Relaxed point defects in CuHf2N3 (R-3m)

Each is one defect in a periodic cell, named by the atoms that it adds and removes. Nearby atoms may have rearranged, and its site needn't be the most stable one. Unless it was free, the lattice is the bulk crystal's, which may come from another functional.

N in place of one Hf atom (Cu9Hf17N28, charge -2, atomic moments summing to 0.7 μB), loosely relaxed in r2SCAN:
54
Lattice="-1.6377 -4.7276 8.3183 -3.2754 -3.7821 -8.3183 4.9131 -8.5098 0" pbc="T T T"
N -1.627 -6.626 -8.217
N 1.645 -10.407 -6.042
N 0.044 -7.652 -5.958
N -1.623 -4.718 -5.976
Cu 0.846 -9.793 -4.448
Cu -1.527 -4.958 -4.164
Cu -1.656 -10.395 -4.124
Cu -3.224 -7.606 -4.114
Cu -0.063 -7.471 -4.106
N 1.664 -10.096 -2.82
N -0.178 -13.351 -2.387
N -1.462 -4.827 -2.369
N -1.632 -10.384 -2.267
N -3.268 -7.615 -2.268
N -0.011 -7.612 -2.247
N 1.743 -11.037 -2.067
Hf 0.03 -15.082 -1.458
Hf -1.563 -12.326 -1.425
Hf -3.306 -9.498 -1.361
Hf 1.65 -6.641 -1.449
Hf -1.669 -6.541 -1.418
Hf -0.066 -3.823 -1.392
Hf 3.349 -9.501 -1.297
Hf -0.145 -9.423 -1.194
N -1.629 -14.185 0.007
N 1.641 -8.585 -0.01
N -0.007 -5.687 0.045
N -0.019 -0.072 0.026
N -0.124 -11.286 0.095
N -1.603 -8.577 0.056
N -3.259 -5.836 0.078
N -1.472 -2.805 0.144
Hf 0.062 -13.245 1.273
Hf 1.65 -10.439 1.384
Hf -3.281 -7.559 1.447
Hf 3.296 -7.578 1.42
Hf -1.635 -4.716 1.363
Hf 1.652 -4.727 1.411
Hf -1.625 -10.456 1.539
Hf -0.003 -7.57 1.506
Hf 0.007 -1.939 1.497
N 1.643 -12.324 2.287
N 3.26 -9.448 2.306
N -1.62 -6.633 2.343
N 1.666 -6.643 2.333
N 0.046 -9.467 2.366
N 0.023 -3.855 2.359
Cu 3.14 -9.576 4.129
Cu 1.666 -12.196 4.165
Cu 0.033 -9.524 4.215
Cu -1.486 -6.634 4.185
N 1.644 -12.34 6.035
N -1.648 -6.627 6.028
N -0.008 -9.462 6.069

N in place of one Hf atom (Cu9Hf17N28, charge -4, atomic moments summing to 0.8 μB), loosely relaxed in r2SCAN:
54
Lattice="-1.6377 -4.7276 8.3183 -3.2754 -3.7821 -8.3183 4.9131 -8.5098 0" pbc="T T T"
N 0.008 -9.454 -8.3
N -3.254 -3.844 -8.274
N -1.634 -6.623 -8.223
N 1.619 -10.425 -6.077
N -1.641 -4.725 -5.957
N 0.007 -7.645 -5.95
Cu 1.009 -9.921 -4.423
Cu -1.581 -10.451 -4.15
Cu -3.221 -7.615 -4.112
Cu -0.06 -7.5 -4.101
Cu -1.474 -4.936 -4.148
N 1.689 -9.811 -2.754
N -0.169 -13.355 -2.395
N -1.473 -4.829 -2.351
N -1.662 -10.42 -2.291
N -3.267 -7.619 -2.268
N -0.03 -7.555 -2.237
N 1.602 -10.807 -1.814
Hf 1.659 -6.655 -1.453
Hf 0.048 -15.074 -1.439
Hf -1.545 -12.334 -1.403
Hf 3.269 -9.561 -1.406
Hf -0.024 -9.531 -1.391
Hf -1.671 -6.549 -1.4
Hf -0.067 -3.834 -1.377
Hf -3.278 -9.496 -1.321
N 1.626 -8.527 0.007
N -1.625 -8.573 0.057
N -3.258 -5.823 0.103
N -0.003 -5.689 0.052
N -0.178 -11.332 0.163
N -1.45 -2.839 0.155
Hf 0.027 -13.229 1.289
Hf 1.646 -10.479 1.282
Hf -1.648 -4.738 1.349
Hf -3.278 -7.579 1.429
Hf -0.015 -7.602 1.438
Hf 3.28 -7.612 1.383
Hf 1.635 -4.739 1.422
Hf -1.623 -10.444 1.51
Hf -0.001 -1.941 1.476
N 1.643 -12.317 2.293
N 0.064 -9.483 2.342
N 3.235 -9.476 2.287
N 1.645 -6.656 2.307
N -1.614 -6.645 2.35
N 0.015 -3.853 2.369
Cu 3.1 -9.473 4.121
Cu 1.684 -12.222 4.171
Cu 0.016 -9.524 4.203
Cu -1.521 -6.663 4.194
N 1.68 -12.292 6.05
N -1.62 -6.648 6.041
N 0.004 -9.464 6.067

N in place of one Hf atom (Cu9Hf17N28, charge -6, atomic moments summing to 0.7 μB), loosely relaxed in r2SCAN:
54
Lattice="-1.6377 -4.7276 8.3183 -3.2754 -3.7821 -8.3183 4.9131 -8.5098 0" pbc="T T T"
N 0 -9.447 -8.312
N -3.264 -3.839 -8.273
N -1.645 -6.621 -8.235
N 1.605 -10.442 -6.074
N -1.645 -4.724 -5.959
N -0.018 -7.654 -5.94
Cu 1.492 -10.253 -4.281
Cu -1.602 -10.433 -4.144
Cu 0.02 -7.467 -4.111
Cu -1.475 -4.847 -4.145
N 1.624 -9.818 -2.539
N -0.182 -13.329 -2.408
N -1.679 -10.413 -2.295
N -3.286 -7.598 -2.269
N -0.079 -7.525 -2.27
N -1.499 -4.808 -2.346
Hf 0.019 -15.052 -1.452
Hf 1.627 -6.683 -1.469
Hf -1.583 -12.323 -1.414
N 1.588 -10.794 -1.443
Hf -0.042 -9.497 -1.365
Hf -1.688 -6.533 -1.404
Hf -0.074 -3.808 -1.376
Hf -3.289 -9.485 -1.336
Hf 3.278 -9.527 -1.345
N 1.608 -8.376 0.009
N -0.006 -5.69 0.031
N -1.662 -8.554 0.06
N -3.276 -5.819 0.096
N -1.352 -2.906 0.146
N -0.292 -11.395 0.168
Hf 1.67 -10.515 0.946
Hf 0.016 -13.223 1.335
Hf -1.643 -4.709 1.344
Hf 3.264 -7.651 1.385
Hf -3.264 -7.57 1.425
Hf 0.013 -7.612 1.419
Hf 1.642 -4.755 1.401
Hf -1.603 -10.449 1.534
Hf -0.004 -1.94 1.485
N 1.636 -12.302 2.24
N 0.077 -9.491 2.293
N 3.207 -9.515 2.252
N -1.613 -6.645 2.334
N 1.653 -6.647 2.319
N 0.03 -3.857 2.371
Cu 1.683 -12.213 4.123
Cu 3.123 -9.531 4.095
Cu 0.013 -9.565 4.164
Cu -1.544 -6.586 4.176
Cu -0.037 -3.849 4.205
N 1.685 -12.265 6.003
N -0.01 -9.47 6.038
N -1.617 -6.627 6.02

Cu in place of one N atom (Cu10Hf18N26, charge +2), loosely relaxed in r2SCAN:
54
Lattice="-1.6377 -4.7276 8.3183 -3.2754 -3.7821 -8.3183 4.9131 -8.5098 0" pbc="T T T"
N -1.632 -6.613 -8.303
N 1.642 -10.388 -6.022
N 0.053 -7.558 -5.972
N -1.623 -4.732 -6.004
Cu -1.606 -10.43 -4.164
Cu 1.716 -10.323 -4.172
Cu -1.678 -4.698 -4.152
Cu -0.183 -7.741 -4.122
N -0.004 -13.241 -2.322
N -1.648 -10.393 -2.31
N 1.642 -10.391 -2.32
N -3.275 -7.564 -2.31
N 0.008 -7.555 -2.29
N -1.63 -4.729 -2.303
Hf -0.002 -15.144 -1.469
Hf -1.63 -12.28 -1.453
Hf 1.64 -12.29 -1.451
Hf -0.005 -9.463 -1.453
Hf 3.292 -9.439 -1.468
Hf -3.276 -9.451 -1.392
Hf -1.631 -6.625 -1.43
Hf 1.662 -6.629 -1.421
Hf 0.011 -3.781 -1.428
N -1.614 -14.168 0.015
N 1.636 -14.144 0.044
N 0.028 -11.358 -0.001
N 3.24 -11.362 0.047
N -4.91 -8.508 -0.005
N -1.638 -8.513 0.013
N 1.638 -8.532 0.018
N -0.031 -5.653 0.031
Hf -0.045 -13.323 1.282
Hf 1.692 -10.309 1.271
Hf -1.526 -4.788 1.34
Hf -1.661 -10.384 1.375
Hf -3.275 -7.568 1.431
Hf 3.293 -7.57 1.435
Hf 0.006 -1.884 1.431
Hf 0.004 -7.593 1.46
Hf 1.667 -4.711 1.461
N 0.023 -9.496 2.347
N 3.269 -9.459 2.294
N -1.621 -6.616 2.31
N 1.645 -6.618 2.3
N 0.009 -3.794 2.309
Cu 0.18 -11.429 3.205
Cu 2.008 -12.558 4.034
Cu 3.267 -9.508 4.145
Cu 0.046 -9.18 4.198
Cu -1.69 -6.529 4.155
Cu -0.112 -3.789 4.154
N 1.629 -12.285 5.952
N -0.004 -9.461 6.028
N -1.636 -6.617 6.01

Cu in place of one N atom (Cu10Hf18N26, charge +4), loosely relaxed in r2SCAN:
54
Lattice="-1.6377 -4.7276 8.3183 -3.2754 -3.7821 -8.3183 4.9131 -8.5098 0" pbc="T T T"
N -1.655 -4.751 -6.053
N 1.631 -10.376 -6.044
N 0.025 -7.601 -6.042
Cu 0.177 -13.07 -4.243
Cu 1.58 -10.478 -4.201
Cu -1.576 -10.389 -4.204
Cu -0.088 -7.649 -4.2
Cu -1.602 -4.715 -4.207
N -0.039 -13.281 -2.399
N -1.66 -10.428 -2.351
N 1.629 -10.419 -2.353
N -3.289 -7.595 -2.362
N 0.016 -7.575 -2.351
N -1.645 -4.754 -2.364
Hf -1.663 -12.282 -1.476
Hf 1.624 -12.319 -1.507
Hf -0.033 -9.478 -1.515
Hf 3.276 -9.478 -1.501
Hf -1.641 -6.671 -1.517
Hf 0.012 -3.81 -1.524
Hf 0.039 -15.182 -1.441
Hf -3.279 -9.482 -1.422
Hf 1.606 -6.674 -1.409
N -1.617 -14.185 -0.005
N 1.614 -14.165 -0.012
N 0.019 -11.395 -0.005
N 3.22 -11.39 -0.011
N 1.623 -8.555 -0.022
N -1.656 -8.525 -0.041
N -0.039 -5.681 -0.03
Hf -0.15 -13.33 1.222
Hf 1.624 -10.253 1.204
Hf -1.512 -4.818 1.181
Hf -1.653 -10.424 1.387
Hf -3.295 -7.581 1.392
Hf -0.036 -7.589 1.425
Hf 3.277 -7.579 1.448
Hf 1.629 -4.725 1.449
Hf -0.021 -1.907 1.368
N 0.016 -9.492 2.26
N 3.238 -9.492 2.253
N -1.654 -6.587 2.272
N 1.617 -6.639 2.269
N -0.052 -3.817 2.263
Cu -0.314 -9.327 4.07
Cu -1.642 -6.715 4.106
Cu -0.006 -3.854 4.103
Cu 2.483 -12.904 4.274
Cu 1.577 -10.603 4.822
N 1.616 -12.293 5.895
N 0.007 -9.532 5.912
N -1.654 -6.642 5.955
N -0.01 -7.597 8.264
N -1.647 -4.743 8.269

Cu in place of one N atom (Cu10Hf18N26, charge -2), loosely relaxed in r2SCAN:
54
Lattice="-1.6377 -4.7276 8.3183 -3.2754 -3.7821 -8.3183 4.9131 -8.5098 0" pbc="T T T"
N 1.684 -10.391 -6.005
N -0.048 -7.543 -5.958
N -1.621 -4.728 -6.028
Cu 1.781 -10.197 -4.152
Cu -1.592 -4.761 -4.179
Cu -0.24 -7.713 -4.115
N 0.01 -13.242 -2.299
N -1.644 -10.399 -2.342
N 1.644 -10.413 -2.301
N -3.29 -7.578 -2.335
N -0.006 -7.58 -2.289
N -1.657 -4.721 -2.323
Hf -0.021 -15.142 -1.427
Hf -1.613 -12.289 -1.39
Hf 1.651 -12.306 -1.355
Hf -3.275 -9.465 -1.442
Hf 0.005 -9.488 -1.389
Hf 3.266 -9.447 -1.417
Hf -1.656 -6.623 -1.431
Hf 1.649 -6.632 -1.416
Hf -0.019 -3.775 -1.419
N 0.006 -5.662 -0.05
N -1.624 -14.185 0
N -3.259 -11.342 -0.023
N -0.007 -11.332 -0.025
N -1.625 -8.517 -0.02
N 1.643 -8.506 -0.004
N 4.899 -8.5 0.014
N -3.25 -5.705 -0.007
N -1.595 -2.828 -0.015
Hf 0.084 -13.219 1.414
Hf 1.677 -10.471 1.408
Hf -1.626 -10.399 1.393
Hf -3.249 -7.566 1.382
Hf 0.034 -7.605 1.388
Hf 3.321 -7.577 1.442
Hf -1.576 -4.756 1.425
Hf 1.689 -4.726 1.391
Hf 0.026 -1.892 1.39
N 3.296 -9.486 2.314
N -1.61 -6.652 2.268
N 1.665 -6.627 2.282
N 0.052 -3.775 2.267
N -0.05 -9.407 2.37
Cu 0.117 -11.39 3.3
Cu 2.079 -12.538 3.963
Cu 1.583 -6.555 4.13
Cu -1.66 -6.367 4.119
Cu -0.23 -3.889 4.117
Cu 3.163 -9.686 4.166
Cu 0.009 -9.159 4.212
N 1.634 -12.291 5.974
N 0.009 -9.444 6.033
N -1.637 -6.603 5.983

Cu in place of one N atom (Cu10Hf18N26, charge -4), loosely relaxed in r2SCAN:
54
Lattice="-1.6377 -4.7276 8.3183 -3.2754 -3.7821 -8.3183 4.9131 -8.5098 0" pbc="T T T"
N 1.63 -12.281 -8.29
N -1.622 -6.625 -8.302
N 1.667 -10.392 -6.021
N -1.616 -4.733 -6.029
N -0.003 -7.571 -5.927
Cu 1.79 -10.177 -4.177
Cu -1.575 -4.699 -4.178
Cu -0.177 -7.771 -4.09
N -0.006 -13.251 -2.339
N -1.674 -10.386 -2.336
N 1.647 -10.399 -2.334
N -3.299 -7.583 -2.33
N -0.017 -7.565 -2.273
N -1.642 -4.727 -2.329
Hf -0.021 -15.101 -1.421
Hf -1.6 -12.282 -1.369
Hf -3.283 -9.45 -1.433
Hf 0 -9.498 -1.376
Hf 3.245 -9.452 -1.443
Hf -1.681 -6.585 -1.38
Hf 1.619 -6.612 -1.402
Hf -0.054 -3.776 -1.4
Hf 1.593 -12.287 -1.26
N -0.044 -11.308 -0.07
N -1.632 -14.164 0.007
N -1.623 -8.515 0.007
N 1.628 -8.525 0.004
N -3.221 -5.738 -0.018
N -0.016 -5.663 -0.023
N -1.573 -2.842 -0.021
Hf 0.075 -13.218 1.281
Hf -1.574 -10.425 1.333
Hf 1.664 -10.444 1.301
Hf -3.233 -7.568 1.4
Hf 0.023 -7.602 1.402
Hf 3.332 -7.584 1.442
Hf -1.61 -4.74 1.404
Hf 1.7 -4.705 1.414
Hf 0.044 -1.905 1.398
N 3.293 -9.485 2.288
N -1.605 -6.65 2.29
N 1.665 -6.626 2.269
N 0.039 -3.778 2.288
N 0.01 -9.426 2.381
Cu 0.143 -11.417 3.215
Cu 2.075 -12.554 4.008
Cu 3.132 -9.676 4.135
Cu 1.598 -6.595 4.129
Cu -1.677 -6.382 4.134
Cu -0.234 -3.908 4.131
Cu 0.076 -9.181 4.225
N 1.624 -12.284 5.993
N -0.006 -9.434 6.047
N -1.633 -6.596 5.995

Cu in place of one N atom (Cu10Hf18N26, charge +3, atomic moments summing to 0.7 μB), loosely relaxed in r2SCAN:
54
Lattice="-1.6377 -4.7276 8.3183 -3.2754 -3.7821 -8.3183 4.9131 -8.5098 0" pbc="T T T"
N 1.646 -10.373 -6.028
N 0.073 -7.563 -5.959
N -1.623 -4.731 -6.006
Cu -1.608 -10.421 -4.163
Cu 1.724 -10.306 -4.183
Cu -1.667 -4.703 -4.157
Cu -0.227 -7.742 -4.118
N -0.006 -13.244 -2.327
N -1.647 -10.392 -2.31
N 1.643 -10.386 -2.331
N -3.28 -7.564 -2.313
N 0.01 -7.55 -2.293
N -1.628 -4.729 -2.31
Hf 0 -15.141 -1.465
Hf -1.631 -12.28 -1.46
Hf 1.64 -12.289 -1.469
Hf -0.005 -9.461 -1.462
Hf 3.289 -9.444 -1.465
Hf -3.277 -9.451 -1.389
Hf -1.638 -6.628 -1.446
Hf 1.649 -6.621 -1.419
Hf 0.013 -3.773 -1.444
N -1.612 -14.163 0.024
N 1.64 -14.14 0.038
N 0.033 -11.36 0.005
N 3.242 -11.365 0.041
N -3.262 -11.34 0.018
N -4.911 -8.508 -0.002
N -1.633 -8.519 0.016
N 1.635 -8.537 0.025
N -0.018 -5.66 0.028
Hf -0.073 -13.325 1.244
Hf 1.684 -10.286 1.239
Hf -1.492 -4.808 1.281
Hf -1.666 -10.38 1.373
Hf -3.271 -7.567 1.428
Hf 3.297 -7.574 1.449
Hf 0.008 -1.888 1.431
Hf 0.003 -7.595 1.474
Hf 1.667 -4.709 1.475
N 3.26 -9.47 2.294
N -1.62 -6.603 2.307
N 1.648 -6.621 2.305
N -0.003 -3.801 2.307
N 0.042 -9.514 2.362
Cu 0.143 -11.412 3.272
Cu 2.052 -12.597 4.121
Cu 3.254 -9.535 4.141
Cu -1.675 -6.516 4.149
Cu -0.115 -3.806 4.15
Cu 0.044 -9.145 4.202
N 1.617 -12.279 5.964
N -0.003 -9.466 6.024
N -1.638 -6.613 6.004

Cu in place of one N atom (Cu10Hf18N26, charge +1, atomic moments summing to 0.7 μB), loosely relaxed in r2SCAN:
54
Lattice="-1.6377 -4.7276 8.3183 -3.2754 -3.7821 -8.3183 4.9131 -8.5098 0" pbc="T T T"
N 1.651 -10.388 -6.028
N 0.06 -7.555 -5.971
N -1.622 -4.733 -6.011
Cu 1.726 -10.302 -4.176
Cu -1.679 -4.696 -4.159
Cu -0.18 -7.747 -4.119
N -0.001 -13.24 -2.318
N -1.651 -10.391 -2.329
N 1.641 -10.394 -2.324
N -3.276 -7.565 -2.32
N 0.002 -7.557 -2.287
N -1.636 -4.725 -2.308
Hf -0.002 -15.143 -1.453
Hf 3.289 -9.444 -1.454
Hf -1.626 -12.281 -1.441
Hf 1.642 -12.289 -1.44
Hf -3.274 -9.454 -1.419
Hf -0.003 -9.469 -1.443
Hf -1.638 -6.616 -1.414
Hf 1.653 -6.625 -1.411
Hf 0 -3.78 -1.412
N -1.612 -14.166 0.022
N 1.642 -14.175 0.016
N -3.268 -11.341 0.008
N -0.003 -11.337 -0.026
N 3.274 -11.347 0.015
N -4.91 -8.51 -0.001
N -1.635 -8.514 0.004
N 1.636 -8.533 0.02
N -0.022 -5.658 0.032
Hf -0.01 -13.3 1.302
Hf 1.691 -10.349 1.296
Hf -1.657 -10.385 1.372
Hf -3.273 -7.571 1.411
Hf 0 -7.587 1.444
Hf 3.295 -7.572 1.432
Hf -1.595 -4.747 1.407
Hf 1.663 -4.709 1.448
Hf 0.01 -1.883 1.412
N 0.024 -9.502 2.348
N 3.274 -9.467 2.294
N -1.63 -6.629 2.3
N 1.648 -6.62 2.291
N 0.014 -3.78 2.3
Cu 0.189 -11.437 3.23
Cu 2.04 -12.57 4.062
Cu 3.248 -9.54 4.148
Cu 1.641 -6.625 4.14
Cu -1.686 -6.514 4.144
Cu -0.119 -3.802 4.145
Cu 0.06 -9.184 4.2
N 1.632 -12.286 5.983
N -0.003 -9.455 6.031
N -1.635 -6.616 5.997

Cu in place of one N atom (Cu10Hf18N26, charge -1, atomic moments summing to 0.7 μB), loosely relaxed in r2SCAN:
54
Lattice="-1.6377 -4.7276 8.3183 -3.2754 -3.7821 -8.3183 4.9131 -8.5098 0" pbc="T T T"
N 1.633 -12.285 -8.304
N 1.671 -10.389 -6.015
N 0.018 -7.542 -5.967
N -1.618 -4.729 -6.026
Cu 1.798 -10.158 -4.166
Cu -1.591 -4.747 -4.176
Cu -0.205 -7.694 -4.117
N 0 -13.244 -2.319
N -1.658 -10.389 -2.346
N 1.641 -10.402 -2.32
N -3.281 -7.575 -2.33
N -0.012 -7.566 -2.284
N -1.65 -4.725 -2.322
Hf -0.017 -15.142 -1.439
Hf -1.622 -12.28 -1.422
Hf 1.641 -12.3 -1.409
Hf -3.281 -9.46 -1.438
Hf -0.005 -9.483 -1.416
Hf 3.268 -9.453 -1.42
Hf -1.655 -6.615 -1.413
Hf 1.644 -6.63 -1.405
Hf -0.023 -3.781 -1.4
N -0.016 -11.329 -0.057
N -1.621 -14.169 0.012
N -3.26 -11.342 -0.006
N -1.629 -8.514 -0.007
N 1.631 -8.514 0.007
N -3.251 -5.687 0.002
N 0.004 -5.667 -0.004
N -1.604 -2.839 -0.01
Hf 0.033 -13.263 1.343
Hf 1.689 -10.411 1.345
Hf -1.641 -10.389 1.382
Hf -3.257 -7.567 1.396
Hf 0.02 -7.592 1.415
Hf 3.314 -7.576 1.442
Hf 1.674 -4.718 1.419
Hf 0.023 -1.887 1.398
Hf -1.607 -4.736 1.455
N 3.292 -9.476 2.302
N -1.624 -6.65 2.289
N 1.66 -6.621 2.287
N 0.047 -3.766 2.287
N -0.015 -9.468 2.357
Cu 0.189 -11.438 3.26
Cu 2.107 -12.568 4.053
Cu 3.141 -9.712 4.149
Cu 1.564 -6.545 4.13
Cu -1.653 -6.431 4.133
Cu -0.177 -3.867 4.13
Cu 0.004 -9.194 4.205
N 1.629 -12.29 5.997
N -0.004 -9.445 6.034
N -1.634 -6.611 5.988

Cu in place of one N atom (Cu10Hf18N26, charge -3, atomic moments summing to 0.7 μB), loosely relaxed in r2SCAN:
54
Lattice="-1.6377 -4.7276 8.3183 -3.2754 -3.7821 -8.3183 4.9131 -8.5098 0" pbc="T T T"
N 1.63 -12.281 -8.296
N 1.67 -10.397 -6.007
N -1.613 -4.728 -6.026
N -0.027 -7.549 -5.939
Cu 1.79 -10.179 -4.159
Cu -1.589 -4.704 -4.177
Cu -0.193 -7.761 -4.101
N 0 -13.245 -2.31
N -1.668 -10.393 -2.346
N 1.648 -10.411 -2.313
N -3.296 -7.584 -2.335
N -0.017 -7.572 -2.28
N -1.659 -4.715 -2.326
Hf -0.02 -15.123 -1.421
Hf -1.618 -12.28 -1.393
Hf -3.285 -9.453 -1.439
Hf -0.007 -9.495 -1.394
Hf 3.256 -9.449 -1.434
Hf -1.677 -6.597 -1.398
Hf 1.63 -6.625 -1.416
Hf -0.043 -3.776 -1.415
Hf 1.619 -12.301 -1.296
N -0.039 -11.311 -0.056
N -1.629 -14.169 -0.002
N -3.256 -11.348 0
N -1.623 -8.523 -0.007
N 1.633 -8.521 -0.006
N -3.228 -5.733 -0.018
N -0.005 -5.666 -0.04
N -1.579 -2.833 -0.017
Hf 0.092 -13.22 1.342
Hf 1.678 -10.451 1.361
Hf -1.604 -10.407 1.367
Hf -3.238 -7.562 1.399
Hf 0.032 -7.6 1.393
Hf 3.331 -7.58 1.444
Hf -1.597 -4.752 1.42
Hf 1.698 -4.715 1.41
Hf 0.044 -1.896 1.403
N 3.301 -9.484 2.308
N -1.599 -6.66 2.281
N 1.669 -6.63 2.273
N 0.051 -3.772 2.279
N -0.029 -9.415 2.371
Cu 0.124 -11.403 3.233
Cu 2.074 -12.543 3.997
Cu 1.601 -6.595 4.124
Cu -1.666 -6.382 4.125
Cu -0.229 -3.893 4.123
Cu 3.141 -9.69 4.158
Cu 0.051 -9.176 4.215
N 1.626 -12.286 5.987
N -0.003 -9.438 6.038
N -1.632 -6.601 5.987

Cu in place of one Hf atom (Cu10Hf17N27, charge -3), relaxed in r2SCAN:
54
Lattice="-1.6377 -4.7276 8.3183 -3.2754 -3.7821 -8.3183 4.9131 -8.5098 0" pbc="T T T"
N -1.637 -6.597 -8.253
N -3.264 -3.791 -8.272
N 1.613 -10.382 -6.021
N 0.007 -7.602 -5.972
N -1.642 -4.727 -5.968
Cu 1.606 -10.271 -4.188
Cu -1.624 -10.406 -4.147
Cu -3.24 -7.598 -4.13
Cu 0.019 -7.606 -4.115
Cu -1.5 -4.811 -4.146
N -0.094 -13.298 -2.354
Cu 1.635 -12.286 -2.443
N 1.644 -10.286 -2.358
N -1.651 -10.393 -2.291
N -3.272 -7.585 -2.281
N -0.013 -7.571 -2.255
N -1.547 -4.779 -2.327
Hf 0.044 -15.091 -1.404
Hf -1.569 -12.292 -1.405
Hf 0.038 -9.513 -1.408
Hf 3.267 -9.512 -1.407
Hf -1.665 -6.571 -1.398
Hf 1.645 -6.621 -1.431
Hf -0.052 -3.779 -1.398
Hf -3.26 -9.463 -1.337
N -1.63 -14.168 0.013
N 1.629 -8.526 0.011
N -0.017 -5.664 0.024
N -0.123 -11.276 0.102
N -1.658 -8.526 0.066
N -3.277 -5.814 0.095
N -1.517 -2.765 0.093
Hf 0.016 -13.222 1.34
Hf 1.634 -10.425 1.34
Hf -1.665 -4.712 1.345
Hf -0.015 -7.571 1.435
Hf 3.282 -7.569 1.413
Hf 1.634 -4.711 1.436
Hf -1.63 -10.406 1.476
Hf -3.276 -7.553 1.453
Hf -0.012 -1.898 1.453
N 1.638 -12.292 2.291
N 0.036 -9.444 2.345
N 3.247 -9.444 2.3
N -1.615 -6.597 2.337
N 1.643 -6.622 2.31
N -0.007 -3.813 2.34
Cu 3.157 -9.491 4.133
Cu 1.596 -12.271 4.167
Cu 0.044 -9.453 4.202
Cu -1.592 -6.631 4.185
N 1.639 -12.292 6.035
N -1.618 -6.611 6.034
N 0 -9.442 6.061

Cu in place of one Hf atom (Cu10Hf17N27, charge -2, atomic moments summing to 0.9 μB), loosely relaxed in r2SCAN:
54
Lattice="-1.6377 -4.7276 8.3183 -3.2754 -3.7821 -8.3183 4.9131 -8.5098 0" pbc="T T T"
N -1.631 -6.612 -8.272
N -3.263 -3.79 -8.278
N 1.618 -10.384 -6.02
N 0.014 -7.602 -5.981
N -1.622 -4.737 -5.965
Cu 1.578 -10.216 -4.192
Cu -3.231 -7.622 -4.123
Cu 0.026 -7.611 -4.122
Cu -1.544 -4.784 -4.134
N -0.064 -13.308 -2.365
Cu 1.551 -12.241 -2.359
N 1.666 -10.309 -2.365
N -1.632 -10.404 -2.292
N -3.267 -7.589 -2.273
N -0.019 -7.565 -2.264
N -1.651 -4.72 -2.316
Hf 0.045 -15.116 -1.388
Hf -1.576 -12.299 -1.397
Hf 0.038 -9.504 -1.395
Hf 3.288 -9.499 -1.389
Hf -1.671 -6.579 -1.387
Hf 1.646 -6.623 -1.431
Hf -0.05 -3.77 -1.388
Hf -3.245 -9.473 -1.343
N -1.633 -14.174 0.007
N -1.644 -8.521 0.047
N 1.633 -8.52 0.007
N -0.012 -5.667 0.003
N -0.112 -11.284 0.072
N -3.271 -5.825 0.091
N -1.503 -2.764 0.089
Hf 0.021 -13.228 1.335
Hf 1.641 -10.425 1.336
Hf -1.647 -4.721 1.349
Hf -0.011 -7.57 1.436
Hf 3.277 -7.565 1.418
Hf 1.637 -4.716 1.437
Hf -1.617 -10.413 1.461
Hf -3.267 -7.549 1.459
Hf -0.008 -1.908 1.457
N 1.646 -12.296 2.279
N 0.04 -9.449 2.336
N 3.252 -9.447 2.298
N -1.608 -6.602 2.345
N 1.643 -6.621 2.311
N 0.002 -3.817 2.347
Cu 3.09 -9.497 4.126
Cu 1.619 -12.284 4.155
Cu 0.053 -9.457 4.195
Cu -1.567 -6.627 4.193
Cu 1.622 -6.607 4.17
N 1.644 -12.296 6.028
N -1.613 -6.614 6.043
N -0.009 -9.44 6.053

Hf in place of one N atom (Cu9Hf19N26, charge +1), loosely relaxed in r2SCAN:
54
Lattice="-1.6377 -4.7276 8.3183 -3.2754 -3.7821 -8.3183 4.9131 -8.5098 0" pbc="T T T"
N -1.59 -4.754 -6.054
N 1.694 -10.39 -6.029
N 0.184 -7.477 -5.744
Cu 1.833 -10.236 -4.184
Cu -1.557 -4.817 -4.204
Cu -0.758 -7.96 -4.083
N -1.639 -10.4 -2.359
N -3.282 -7.586 -2.359
N 0.087 -7.529 -2.394
N -1.635 -4.749 -2.357
N 0.005 -13.254 -2.339
N 1.646 -10.415 -2.341
Hf -0.042 -15.169 -1.526
Hf -1.643 -12.318 -1.472
Hf 3.272 -9.463 -1.471
Hf -1.627 -6.639 -1.452
Hf 1.652 -12.316 -1.433
Hf -3.276 -9.471 -1.446
Hf 0.016 -9.483 -1.444
Hf -0.013 -3.805 -1.448
Hf 1.613 -6.635 -1.201
N -0.002 -5.659 -0.07
N -1.571 -2.84 -0.071
N -1.583 -14.145 0.027
N -3.207 -11.381 -0.026
N 0.019 -11.339 -0.021
N -1.584 -8.541 -0.016
N 1.639 -8.543 0.03
N -3.247 -5.701 -0.015
Hf 0.085 -13.263 1.337
Hf -1.618 -10.4 1.315
Hf -1.515 -4.786 1.308
Hf 1.694 -10.485 1.401
Hf -3.239 -7.573 1.362
Hf 3.345 -7.605 1.449
Hf 0.035 -1.892 1.352
Hf 0.041 -7.686 1.518
Hf 1.766 -4.673 1.539
N 1.677 -6.626 2.245
N 0.045 -3.78 2.246
N 3.309 -9.513 2.292
N -1.613 -6.638 2.252
N -0.024 -9.596 2.587
Cu 2.083 -12.499 3.847
Hf -0.176 -11.168 4.017
Cu 3.163 -9.726 4.134
Cu 1.543 -6.526 4.106
Cu -1.561 -6.431 4.097
Cu -0.064 -3.913 4.099
Cu 0.007 -8.509 4.243
N 1.515 -12.226 5.844
N 0.01 -9.573 5.873
N -1.621 -6.605 5.947
N 3.259 -13.236 8.277
